Relaxed crystal structures

ZnAl2 (P-3m1), relaxed in r2SCAN:
{"group": "P-3m1", "cell": {"a": 2.815, "c": 6.787}, "sites": [["Zn", "1a", 0, 0, 0], ["Al", "2d", "1/3", "2/3", 0.3304]]}

Ca2Ac (P-3m1), relaxed in r2SCAN:
{"group": "P-3m1", "cell": {"a": 3.945, "c": 9.76}, "sites": [["Ca", "2d", "1/3", "2/3", 0.3363], ["Ac", "1a", 0, 0, 0]]}

Cu2Zn (P-3m1), relaxed in r2SCAN:
{"group": "P-3m1", "cell": {"a": 2.598, "c": 6.236}, "sites": [["Cu", "2d", "1/3", "2/3", 0.3375], ["Zn", "1a", 0, 0, 0]]}

DyTh2 (P-3m1), relaxed in r2SCAN:
{"group": "P-3m1", "cell": {"a": 3.573, "c": 8.707}, "sites": [["Dy", "1a", 0, 0, 0], ["Th", "2d", "1/3", "2/3", 0.337]]}

CdAl2 (P-3m1), relaxed in r2SCAN:
{"group": "P-3m1", "cell": {"a": 2.92, "c": 7.365}, "sites": [["Cd", "1a", 0, 0, 0], ["Al", "2d", "1/3", "2/3", 0.3476]]}

Ca (Fm-3m), relaxed in revTPSS:
{"group": "Fm-3m", "cell": {"a": 5.516}, "sites": [["Ca", "4a", 0, 0, 0]]}
